Relaxed structures: P4/nmm LaOCl(001) on I4/mcm Ba3TiS5(001)

4 cells of LaOCl(001) on 1 of Ba3TiS5(001), with [010] along [100]; the film is strained by +2.8% and +2.8% in the plane and −3.0% along its normal. The learned potential PET-MAD placed the film on the substrate, for up to three pairs of terminations. DFT then relaxed up to 6 Å on each side of the interface, with the rest of the substrate held and the rest of the film rigid, and the same atoms of each slab alone.

The interface (18 Ba, 24 Cl, 24 La, 24 O, 30 S and 6 Ti atoms), relaxed in r2SCAN+rVV10:
126
Lattice="8.4275 0 0 0 8.4275 0 0 0 56" pbc="T T F"
S 3.976 4.101 7.039
Ba 3.47 6.873 7.315
Ba 1.348 3.05 7.427
S 2.66 0.915 9.179
S 1.265 5.568 9.22
S 7.304 2.8 9.366
S 5.559 7.115 9.43
Ti 0.041 4.239 10.607
Ba 4.325 4.189 10.63
Ti 4.16 8.4 10.613
Ba 8.389 0.002 10.919
S 5.363 1.309 11.972
S 1.359 3.022 11.973
S 7.19 5.414 12.042
S 2.994 7.146 12.053
S 0 0 14.107
Ba 2.854 1.36 14.107
Ba 7.067 2.854 14.107
S 4.214 4.214 14.107
Ba 1.36 5.574 14.107
Ba 5.574 7.067 14.107
S 5.47 1.257 16.215
S 1.257 2.957 16.215
S 7.171 5.47 16.215
S 2.957 7.171 16.215
Ba 0 0 17.574
Ti 4.214 0 17.574
Ti 0 4.214 17.574
Ba 4.214 4.214 17.574
S 2.957 1.257 18.934
S 7.171 2.957 18.934
S 1.257 5.47 18.934
S 5.47 7.171 18.934
S 0 0 21.041
Ba 5.574 1.36 21.041
Ba 1.36 2.854 21.041
S 4.214 4.214 21.041
Ba 7.067 5.574 21.041
Ba 2.854 7.067 21.041
S 2.945 1.243 23.095
S 1.274 5.452 23.091
S 7.244 2.951 23.169
S 5.385 7.187 23.178
Ba 8.37 8.376 24.238
Ba 4.28 4.178 24.254
Ti 4.118 0.026 24.584
Ti 0.077 4.232 24.566
S 5.326 1.409 25.841
S 7.252 5.607 25.755
S 1.54 3.109 25.91
S 2.645 7.358 25.935
Ba 3 1.272 27.931
Ba 1.079 5.429 28.056
Cl 0.855 8.062 29.7
Cl 0.809 2.823 29.772
Cl 6.965 5.447 29.763
S 3.46 5.394 29.97
Cl 4.851 1.215 30.43
La 7.014 3.37 31.847
La 7.015 7.5 31.842
La 2.808 3.419 31.89
La 2.816 7.43 31.87
O 7.049 1.217 32.933
O 2.767 1.208 33.003
O 0.652 3.369 33.005
O 4.935 3.353 33.021
O 7.004 5.435 33.015
O 0.658 7.493 32.979
O 4.935 7.505 33.009
O 2.768 5.434 33.154
La 0.701 1.215 34.148
La 4.892 1.215 34.121
La 0.666 5.433 34.245
La 4.915 5.431 34.233
Cl 2.792 3.324 35.492
Cl 7.006 3.324 35.492
Cl 2.792 7.537 35.492
Cl 7.006 7.537 35.492
Cl 0.685 1.218 37.26
Cl 4.899 1.218 37.26
Cl 0.685 5.432 37.26
Cl 4.899 5.432 37.26
La 2.792 3.324 38.563
La 7.006 3.324 38.563
La 2.792 7.538 38.563
La 7.006 7.538 38.563
O 2.792 1.217 39.72
O 7.006 1.217 39.72
O 0.685 3.324 39.717
O 4.899 3.324 39.717
O 2.792 5.431 39.72
O 7.006 5.431 39.72
O 0.685 7.538 39.717
O 4.899 7.538 39.717
La 0.685 1.217 40.873
La 4.899 1.217 40.873
La 0.685 5.431 40.873
La 4.899 5.431 40.873
Cl 2.792 3.324 42.177
Cl 7.006 3.324 42.177
Cl 2.792 7.537 42.177
Cl 7.006 7.537 42.177
Cl 0.685 1.218 43.945
Cl 4.899 1.218 43.945
Cl 0.685 5.432 43.945
Cl 4.899 5.432 43.945
La 2.792 3.324 45.275
La 7.006 3.324 45.275
La 2.792 7.537 45.275
La 7.006 7.537 45.275
O 2.796 1.217 46.42
O 7.009 1.217 46.42
O 0.689 3.324 46.42
O 4.903 3.324 46.42
O 2.796 5.431 46.42
O 7.009 5.431 46.42
O 0.689 7.537 46.42
O 4.903 7.537 46.42
La 0.685 1.216 47.575
La 4.899 1.216 47.575
La 0.685 5.43 47.575
La 4.899 5.43 47.575
Cl 2.791 3.325 48.952
Cl 7.005 3.325 48.952
Cl 2.791 7.539 48.952
Cl 7.005 7.539 48.952

The strained slab of P4/nmm LaOCl(001) alone (24 Cl, 24 La and 24 O atoms), relaxed in r2SCAN+rVV10:
72
Lattice="8.4275 0 0 0 8.4275 0 0 0 32" pbc="T T F"
Cl 0.668 1.218 6.787
Cl 4.884 1.215 6.787
Cl 0.672 5.431 6.787
Cl 4.883 5.431 6.787
La 2.778 3.326 8.152
La 6.992 3.325 8.152
La 2.778 7.538 8.152
La 6.991 7.54 8.152
O 2.778 1.218 9.308
O 6.992 1.218 9.308
O 0.671 3.325 9.308
O 4.885 3.325 9.308
O 2.778 5.432 9.308
O 6.992 5.432 9.308
O 0.672 7.538 9.308
O 4.885 7.538 9.308
La 0.672 1.218 10.463
La 4.885 1.219 10.464
La 0.671 5.433 10.463
La 4.886 5.432 10.464
Cl 2.776 3.325 11.774
Cl 6.99 3.325 11.774
Cl 2.776 7.538 11.774
Cl 6.99 7.538 11.774
Cl 0.669 1.219 13.542
Cl 4.883 1.219 13.542
Cl 0.669 5.433 13.542
Cl 4.883 5.433 13.542
La 2.776 3.325 14.845
La 6.989 3.325 14.845
La 2.776 7.539 14.845
La 6.989 7.539 14.845
O 2.776 1.218 16.002
O 6.989 1.218 16.002
O 0.669 3.325 15.999
O 4.883 3.325 15.999
O 2.776 5.432 16.002
O 6.989 5.432 16.002
O 0.669 7.539 15.999
O 4.883 7.539 15.999
La 0.669 1.218 17.155
La 4.883 1.218 17.155
La 0.669 5.432 17.155
La 4.883 5.432 17.155
Cl 2.776 3.325 18.459
Cl 6.99 3.325 18.459
Cl 2.776 7.538 18.459
Cl 6.99 7.538 18.459
Cl 0.669 1.219 20.227
Cl 4.883 1.219 20.227
Cl 0.669 5.433 20.227
Cl 4.883 5.433 20.227
La 2.776 3.325 21.557
La 6.99 3.325 21.557
La 2.776 7.539 21.557
La 6.99 7.539 21.557
O 2.779 1.218 22.703
O 6.993 1.218 22.703
O 0.673 3.325 22.702
O 4.887 3.325 22.702
O 2.779 5.432 22.703
O 6.993 5.432 22.703
O 0.673 7.539 22.702
O 4.887 7.539 22.702
La 0.669 1.218 23.857
La 4.883 1.218 23.857
La 0.669 5.431 23.857
La 4.883 5.431 23.857
Cl 2.775 3.327 25.234
Cl 6.989 3.327 25.234
Cl 2.775 7.54 25.234
Cl 6.989 7.54 25.234
